Relaxed surfaces of Sb4Se5Ta31 (P4)

Miller indices refer to the conventional cell with roughly a = 7.6 Å, c = 13.2 Å. A slab's termination, or an adsorbate's site, needn't be the most stable one. Unless it was free, the lattice is the bulk crystal's, which may come from another functional.

A (100) slab (12 Sb, 15 Se and 93 Ta atoms), relaxed in r2SCAN with the first 32 atoms held:
120
Lattice="7.5867 0 0 0 13.1164 0 0 0 36.9408" pbc="T T F"
Ta 6.051 1.54 15.774
Ta 6.075 4.702 15.798
Ta 6.082 7.89 15.787
Se 6.042 10.656 15.756
Sb 0.75 0.006 16.58
Ta 0.759 3.105 16.557
Ta 0.753 6.329 16.561
Ta 0.736 9.613 16.609
Ta 3.056 1.54 17.294
Ta 3.032 4.702 17.318
Ta 3.043 7.89 17.326
Se 3.074 10.656 17.285
Sb 5.336 0.006 18.08
Ta 5.313 3.105 18.071
Ta 5.317 6.329 18.077
Ta 5.366 9.613 18.094
Ta 0 1.588 18.83
Ta 0 4.703 18.83
Ta 0 7.983 18.83
Ta 0 11.334 18.83
Sb 2.25 0.006 19.58
Ta 2.273 3.105 19.589
Ta 2.269 6.329 19.583
Ta 2.221 9.613 19.566
Ta 4.554 4.702 20.342
Ta 4.543 7.89 20.334
Ta 4.53 1.54 20.366
Se 4.513 10.656 20.375
Sb 6.836 0.006 21.08
Ta 6.828 3.105 21.103
Ta 6.834 6.329 21.099
Ta 6.85 9.613 21.051
Se 3.971 1.038 6.868
Se 6.049 10.201 7.641
Ta 3.577 3.362 7.796
Ta 3.697 9.037 7.759
Ta 3.562 6.277 7.906
Ta 5.969 1.768 8.261
Ta 5.938 4.699 8.425
Ta 5.915 7.691 8.387
Sb 0.725 0.292 8.48
Ta 0.588 9.359 8.931
Ta 0.745 3.21 9.076
Ta 0.684 6.36 9.132
Ta 3.031 1.498 9.579
Se 2.804 10.654 9.604
Ta 2.974 4.747 10.036
Ta 3.004 7.901 9.994
Sb 5.354 13.016 10.33
Ta 5.363 9.781 10.414
Ta 5.271 3.069 10.57
Ta 5.295 6.318 10.681
Ta 0.202 11.354 10.756
Ta 0.002 1.503 11.152
Ta 7.543 8.049 11.296
Ta 7.57 4.695 11.358
Sb 2.244 13.109 11.921
Ta 2.22 9.698 12.014
Ta 2.255 3.038 12.067
Ta 2.237 6.368 12.15
Ta 4.545 1.432 12.746
Se 4.52 10.727 12.733
Ta 4.569 4.681 12.848
Ta 4.556 7.969 12.813
Ta 6.878 9.79 13.358
Sb 6.865 13.03 13.405
Ta 6.831 3.04 13.531
Ta 6.848 6.364 13.568
Ta 1.533 1.48 14.286
Ta 1.512 4.685 14.323
Ta 1.496 7.946 14.323
Se 1.547 10.715 14.34
Se 3.808 0.321 15.026
Ta 3.792 3.126 15.043
Ta 3.808 9.535 15.02
Ta 3.79 6.332 15.074
Ta 1.509 4.689 21.843
Ta 1.533 1.496 21.919
Ta 1.508 7.925 21.856
Se 1.534 10.681 21.911
Se 3.797 0.299 22.65
Ta 3.797 3.105 22.609
Ta 3.79 6.346 22.561
Ta 3.78 9.555 22.646
Ta 6.058 4.693 23.341
Ta 6.085 7.952 23.334
Se 6.033 10.703 23.341
Ta 6.038 1.455 23.414
Ta 0.736 3.049 24.109
Ta 0.746 6.366 24.051
Ta 0.727 9.793 24.297
Sb 0.722 13.072 24.273
Ta 3.06 4.682 24.748
Ta 3.087 7.985 24.828
Ta 3.057 1.429 24.912
Se 3.12 10.72 24.944
Ta 5.331 6.356 25.549
Ta 5.318 3.082 25.651
Ta 5.419 9.723 25.741
Sb 5.329 13.106 25.913
Ta 7.571 4.747 26.258
Ta 0.008 8.024 26.309
Ta 7.577 1.545 26.546
Ta 7.558 11.279 26.622
Ta 2.293 6.335 26.84
Ta 2.282 3.17 26.958
Ta 2.15 9.728 27.249
Sb 2.235 13.115 27.463
Ta 4.586 4.752 27.847
Ta 4.504 7.727 27.852
Ta 4.49 1.805 28.031
Se 4.523 10.288 28.336
Ta 6.976 6.397 28.49
Ta 6.919 9.501 28.509
Ta 6.932 3.365 28.57
Ta 1.748 4.846 29.036
Ta 1.779 7.713 29.085
Ta 1.618 2.078 29.261
Sb 6.694 0.637 29.408
Se 1.373 10.023 29.963

A (211) slab (16 Sb, 20 Se and 124 Ta atoms), relaxed in r2SCAN with the first 60 atoms held:
160
Lattice="15.1524 0 0 -7.5553 15.1681 0 0 0 28.4128" pbc="T T F"
Sb -0.37 5.899 12.039
Sb 1.132 8.898 12.038
Sb 2.677 11.962 12.002
Sb 4.18 14.961 12.001
Se 13.564 2.693 12.108
Ta -3 12.889 12.337
Ta 6.077 0.768 12.354
Ta 7.583 3.774 12.35
Ta 9.105 6.821 12.367
Ta -4.444 9.815 12.375
Ta 0.841 1.476 12.811
Ta 2.308 4.537 12.798
Ta 3.826 7.568 12.797
Ta 5.348 10.605 12.795
Ta 6.866 13.636 12.794
Se 9.997 2.59 12.999
Se 11.483 5.579 13.038
Se -0.591 11.733 13.051
Se 0.895 14.723 13.09
Ta -1.542 8.362 13.214
Ta 3.567 0.111 13.6
Ta 5.102 3.146 13.607
Ta 6.615 6.17 13.612
Ta 8.141 9.207 13.595
Ta -5.498 12.231 13.6
Ta 13.456 0.858 14.019
Ta -0.197 3.863 14.04
Ta 1.375 6.901 14.058
Ta 2.863 9.981 14.053
Ta 4.362 12.986 14.073
Ta 11.008 7.812 14.382
Ta -2.664 10.771 14.387
Ta -1.245 13.905 14.393
Ta 7.952 1.759 14.464
Ta 9.433 4.718 14.469
Ta 2.552 2.522 14.842
Ta 4.071 5.55 14.839
Ta 5.588 8.58 14.834
Ta 7.112 11.621 14.834
Ta -6.527 14.649 14.842
Sb 10.984 0.212 15.323
Sb 12.486 3.211 15.323
Sb -1.121 6.275 15.286
Sb 0.381 9.274 15.286
Se 2.21 12.174 15.393
Ta 8.354 7.202 15.622
Ta 9.875 10.25 15.639
Ta -3.771 13.255 15.635
Ta 5.306 1.135 15.652
Ta 6.91 4.128 15.66
Ta 0.027 1.881 16.082
Ta 1.549 4.919 16.08
Ta 3.067 7.949 16.078
Ta 4.64 10.957 16.096
Ta 6.106 14.019 16.083
Se 10.763 6.046 16.336
Se -1.357 12.071 16.283
Se 0.129 15.061 16.323
Se -2.903 9.036 16.375
Ta 9.811 2.675 16.499
Ta 1.956 2.796 7.585
Ta 6.364 12.068 7.641
Ta -7.233 14.982 7.621
Ta 3.385 5.92 7.677
Ta 4.788 8.969 7.698
Ta 9.383 0.691 8.118
Ta 0.593 13.271 8.104
Ta 4.216 1.656 8.397
Sb -0.795 2.336 8.395
Ta 5.637 4.644 8.438
Sb 0.694 5.259 8.404
Ta 7.16 7.916 8.434
Ta 8.65 10.912 8.423
Sb 3.569 11.558 8.401
Ta -4.943 13.837 8.433
Sb 5.094 14.561 8.43
Se 2.402 8.237 8.616
Ta 6.896 0.296 9.188
Ta 8.128 3.179 9.157
Ta -4.102 9.364 9.209
Ta -2.21 12.787 9.166
Ta 9.803 6.801 9.322
Se -1.73 8.486 9.308
Se 10.658 2.442 9.475
Se 11.953 5.387 9.484
Se -0.104 11.242 9.471
Ta 1.644 1.074 9.61
Ta 3.158 4.075 9.623
Ta 4.733 7.116 9.644
Ta 6.128 10.24 9.618
Ta 7.681 13.254 9.64
Ta 2.335 14.004 9.797
Ta 7.414 5.747 10.35
Ta 5.827 2.709 10.413
Ta -4.671 11.84 10.381
Ta -3.211 14.92 10.399
Ta 8.773 8.925 10.495
Ta 14.192 0.519 10.714
Ta 0.558 3.504 10.728
Ta 2.099 6.539 10.675
Ta 3.56 9.565 10.675
Ta 5.107 12.634 10.692
Ta 8.788 1.265 11.09
Ta 10.116 4.417 11.059
Ta -3.309 7.465 11.135
Ta -0.269 13.422 11.089
Ta -1.887 10.324 11.188
Ta 3.333 2.114 11.623
Ta 4.844 5.157 11.632
Ta 6.333 8.2 11.63
Ta 7.87 11.274 11.632
Ta -5.757 14.256 11.623
Ta 2.796 0.501 16.806
Ta 4.351 3.523 16.804
Ta 7.414 9.577 16.848
Ta -6.26 12.617 16.822
Ta 5.863 6.52 16.852
Ta 12.672 1.215 17.354
Ta -1.037 4.346 17.388
Ta 0.493 7.379 17.438
Ta 2.07 10.384 17.38
Ta 3.517 13.366 17.373
Ta -1.944 14.261 17.639
Ta 7.33 2.069 17.761
Ta 8.748 4.959 17.774
Ta 10.194 8.18 17.776
Ta -3.353 11.22 17.773
Ta 1.813 2.836 18.035
Ta 4.885 8.939 18.029
Ta 3.34 5.918 18.052
Ta 6.421 11.995 18.055
Ta -7.293 15.011 18.108
Ta 4.543 1.487 18.737
Ta -4.486 13.646 18.714
Ta 6.047 4.547 18.83
Ta 7.579 7.548 18.836
Ta 9.13 10.602 18.845
Sb 10.234 0.632 18.878
Sb 11.682 3.437 18.893
Se -1.362 6.408 19.026
Ta -0.643 2.281 19.078
Ta 0.896 5.127 19.115
Ta 2.382 8.292 19.101
Ta 4.011 11.368 19.115
Ta 5.399 14.3 19.095
Sb -0.042 9.823 19.306
Sb 1.459 12.547 19.356
Se 9.785 6.487 19.688
Ta -1.659 12.509 19.693
Se 6.806 0.157 19.802
Ta 5.11 6.936 19.834
Se -3.792 9.482 19.792
Ta 6.652 9.934 19.839
Se 8.169 3.432 19.936
Ta 3.589 3.796 19.923
Ta 8.329 12.951 19.935
Ta 2.113 0.822 19.991
Ta -4.09 11.918 20.649
Ta 5.855 2.481 20.705
Ta -3.155 14.687 20.747

A (111) slab (12 Sb, 15 Se and 93 Ta atoms), relaxed in r2SCAN with the first 50 atoms held:
120
Lattice="10.7292 0 0 5.3646 14.171 0 0 0 29.6084" pbc="T T F"
Ta 6.414 6.075 11.826
Ta 5.365 11.579 11.818
Ta 7.516 0.697 12.001
Ta 4.276 4.055 12.215
Se 11.811 7.037 12.228
Sb 13.972 9.714 12.201
Ta 10.729 13.04 12.415
Ta 2.137 2.203 12.62
Ta 8.612 11.128 12.795
Ta 9.68 5.627 12.921
Ta 10.729 0.292 12.997
Ta 7.513 3.653 13.196
Sb 6.425 9.312 13.183
Se 4.283 6.596 13.308
Ta 13.95 12.577 13.383
Ta 5.365 1.783 13.607
Ta 11.804 10.733 13.759
Ta 2.091 5.233 13.884
Ta 8.578 14.054 13.992
Ta 10.729 3.327 14.239
Se 7.463 6.21 14.25
Sb 9.669 8.888 14.221
Ta 6.436 12.171 14.377
Ta 8.592 1.391 14.605
Ta 5.365 4.716 14.807
Ta 4.29 10.305 14.805
Ta 11.804 13.647 14.988
Ta 3.216 2.829 15.211
Sb 12.851 8.486 15.203
Ta 9.658 11.764 15.373
Ta 10.729 6.429 15.508
Ta 1.072 0.988 15.591
Ta 8.638 4.438 15.827
Ta 7.482 9.911 15.77
Ta 15.019 13.245 15.971
Ta 6.453 2.428 16.193
Se 3.266 5.392 16.252
Se 5.365 8.411 16.318
Ta 12.873 11.358 16.366
Ta 4.292 0.575 16.601
Ta 11.779 4.044 16.791
Ta 10.729 9.549 16.783
Ta 7.516 12.837 16.967
Ta 9.641 2.024 17.18
Se 6.446 5.007 17.193
Sb 8.608 7.683 17.166
Ta 5.365 11.009 17.381
Ta 7.501 0.172 17.586
Ta 13.976 9.097 17.76
Ta 4.315 3.596 17.886
Ta 10.869 1.014 7.749
Se 9.376 5.842 7.725
Sb 11.466 12.098 7.683
Ta 7.429 4.076 7.943
Ta 14.05 13.385 7.957
Ta 5.448 2.359 8.217
Ta 4.304 7.649 8.318
Ta 2.373 5.549 8.371
Ta 3.215 0.517 8.617
Se 12.51 8.095 8.742
Ta 10.809 3.741 8.783
Ta 6.427 12.931 8.82
Ta 7.199 7.023 8.939
Sb 4.278 10.91 9.016
Ta 8.581 1.852 9.085
Ta 5.297 5.237 9.332
Ta 6.473 0.047 9.47
Ta 3.244 3.327 9.727
Ta 9.622 12.389 9.775
Ta 10.822 6.543 9.863
Sb 7.498 10.549 9.987
Ta 1.073 1.479 10.179
Ta 8.536 4.812 10.271
Ta 5.436 8.505 10.425
Ta 15.033 13.785 10.427
Ta 6.427 2.993 10.689
Ta 12.849 11.972 10.722
Ta 3.241 6.567 10.8
Ta 4.312 1.094 11.046
Se 8.683 7.417 11.128
Ta 11.833 4.445 11.253
Se 10.739 10.486 11.251
Ta 7.517 13.36 11.401
Ta 9.648 2.623 11.689
Ta 10.73 12.445 17.918
Ta 2.108 1.673 18.181
Se 9.652 4.58 18.325
Sb 11.681 7.299 18.333
Ta 8.571 10.562 18.354
Ta 5.327 13.941 18.517
Ta 7.553 3.098 18.732
Ta 6.445 8.612 18.79
Ta 13.935 12.082 18.912
Ta 5.334 1.315 19.14
Sb 4.342 6.633 19.111
Se 2.089 4.188 19.265
Ta 11.833 10.23 19.296
Ta 8.576 13.627 19.432
Ta 9.502 8.44 19.816
Ta 10.657 2.747 19.896
Ta 6.454 11.78 19.895
Ta 8.598 0.831 20.158
Ta 4.387 9.901 20.351
Ta 5.792 4.276 20.486
Ta 11.771 13.272 20.484
Ta 13.152 8.135 20.638
Ta 9.57 11.384 20.794
Ta 3.371 2.468 20.877
Sb 7.638 6.656 20.884
Ta 1.048 0.387 20.996
Ta 7.22 9.485 21.176
Se 8.317 3.252 21.343
Ta 14.983 12.753 21.399
Ta 5.029 7.346 21.586
Ta 12.918 11.039 21.609
Ta 6.13 1.838 21.66
Ta 9.467 14.13 21.823
Se 11.007 9.231 21.854
Se 1.07 2.636 22.257
Sb 3.977 4.921 22.47

A (210) slab (16 Sb, 20 Se and 124 Ta atoms), relaxed in r2SCAN with the first 60 atoms held:
160
Lattice="13.1164 0 0 0 16.9643 0 0 0 28.4703" pbc="T T F"
Ta 1.54 0.028 12.546
Ta 7.89 0.002 12.524
Se 10.656 0.047 12.546
Ta 4.702 3.397 12.535
Ta 7.89 3.408 12.541
Ta 1.54 6.793 12.512
Ta 4.702 6.782 12.544
Ta 7.89 6.77 12.537
Se 10.656 6.792 12.492
Se 10.656 10.131 12.533
Ta 1.54 10.151 12.532
Ta 4.702 10.183 12.543
Ta 1.588 13.571 12.539
Ta 4.703 13.571 12.539
Ta 7.983 13.571 12.539
Ta 11.334 13.571 12.539
Ta 4.702 16.96 12.535
Ta 1.54 3.386 12.567
Se 10.656 3.386 12.587
Ta 7.89 10.177 12.555
Se 0.359 1.696 14.236
Ta 3.166 1.696 14.236
Ta 6.314 1.696 14.236
Ta 9.484 1.696 14.236
Ta 3.105 5.09 14.238
Ta 6.329 5.098 14.239
Ta 3.105 8.48 14.237
Ta 6.329 8.479 14.244
Sb 0.006 11.894 14.217
Ta 3.105 11.877 14.235
Ta 6.329 11.878 14.227
Ta 9.613 11.915 14.191
Sb 0.006 15.249 14.216
Ta 9.613 15.223 14.196
Ta 3.105 15.267 14.233
Ta 6.329 15.259 14.232
Sb 0.006 5.108 14.255
Ta 9.613 5.134 14.275
Ta 9.613 8.443 14.281
Sb 0.006 8.463 14.255
Ta 1.54 0.007 15.904
Se 10.656 0.007 15.885
Se 10.656 3.345 15.925
Ta 1.54 3.365 15.925
Ta 4.702 3.397 15.936
Ta 7.89 3.391 15.948
Ta 1.588 6.786 15.932
Ta 4.703 6.786 15.932
Ta 7.983 6.786 15.932
Ta 11.334 6.786 15.932
Ta 1.54 10.206 15.939
Ta 4.702 10.174 15.928
Ta 7.89 10.181 15.917
Se 10.656 10.226 15.939
Ta 4.702 13.575 15.928
Ta 7.89 13.587 15.934
Ta 7.89 16.949 15.93
Ta 4.702 16.96 15.937
Ta 1.54 13.564 15.96
Se 10.656 13.565 15.98
Sb 0.473 1.809 6.766
Sb 12.76 4.621 7.13
Se 0.93 14.91 7.087
Ta 9.076 1.805 7.479
Ta 3.232 1.569 7.643
Ta 6.346 1.73 7.633
Ta 9.001 15.487 7.593
Ta 3.325 15.578 7.585
Ta 9.652 4.698 7.721
Ta 6.451 4.766 7.68
Ta 3.267 4.97 7.695
Ta 6.27 15.614 7.665
Se 10.347 13.57 8.715
Ta 11.258 2.858 8.816
Se 10.653 0.131 8.88
Se 10.472 6.869 8.861
Ta 1.461 -0.001 8.956
Ta 1.52 3.414 9.025
Se 10.368 10.171 9.005
Ta 1.726 13.564 9.125
Ta 7.822 6.609 9.209
Ta 1.759 6.663 9.176
Ta 4.751 6.679 9.178
Ta 4.694 13.664 9.17
Ta 7.746 13.668 9.242
Ta 4.748 0.086 9.349
Ta 4.715 3.377 9.263
Ta 7.999 3.354 9.344
Ta 1.947 10.255 9.299
Ta 7.89 0.057 9.359
Ta 4.761 10.231 9.351
Ta 7.845 10.28 9.563
Se 0.463 8.476 10.638
Ta 9.833 4.995 10.707
Sb 13.035 5.051 10.695
Sb 0.017 11.908 10.671
Sb 13.085 15.212 10.734
Sb 0.035 1.709 10.755
Ta 3.056 1.71 10.838
Ta 9.54 8.437 10.766
Ta 9.694 12.01 10.801
Ta 9.752 15.211 10.83
Ta 3.064 15.29 10.817
Ta 9.636 1.696 10.87
Ta 3.1 5.069 10.864
Ta 6.335 5.068 10.911
Ta 6.314 8.45 10.893
Ta 3.219 8.475 10.873
Ta 3.166 11.905 10.903
Ta 6.285 11.941 10.928
Ta 6.306 15.278 10.933
Ta 6.324 1.719 10.952
Ta 6.293 5.028 17.545
Ta 3.159 8.462 17.55
Ta 6.313 8.459 17.53
Ta 6.304 15.275 17.541
Ta 3.05 1.704 17.63
Ta 6.321 1.71 17.558
Ta 3.135 5.059 17.585
Ta 3.206 11.879 17.583
Ta 6.289 11.918 17.559
Ta 3.085 15.275 17.63
Ta 9.682 5.175 17.674
Ta 9.674 8.423 17.664
Ta 9.558 11.955 17.742
Sb 0.01 15.267 17.707
Ta 9.648 15.273 17.654
Ta 9.847 1.641 17.759
Sb 13.024 1.721 17.778
Sb 0.024 5.177 17.841
Se 0.422 11.84 17.798
Sb 0.079 8.396 17.886
Ta 7.832 10.243 18.934
Ta 7.773 6.649 19.011
Ta 7.979 0.032 19.069
Ta 4.747 6.701 19.137
Ta 4.739 10.145 19.133
Ta 4.718 0.065 19.163
Ta 7.799 3.288 19.247
Ta 1.954 10.179 19.195
Ta 7.753 13.693 19.24
Ta 4.725 3.318 19.331
Ta 1.998 6.736 19.288
Ta 1.693 13.571 19.305
Ta 4.714 13.623 19.304
Ta 1.681 3.419 19.38
Ta 1.497 16.946 19.412
Se 10.379 10.235 19.487
Se 10.421 3.527 19.578
Se 10.187 6.851 19.687
Se 10.442 13.677 19.675
Ta 11.274 16.538 19.676
Ta 9.64 1.399 20.76
Ta 6.488 1.46 20.815
Ta 3.155 1.592 20.787
Ta 3.222 15.447 20.814
Ta 6.318 15.526 20.79
Ta 9.104 15.591 20.954
Sb 13.081 1.727 21.058
Sb 0.483 15.001 21.411
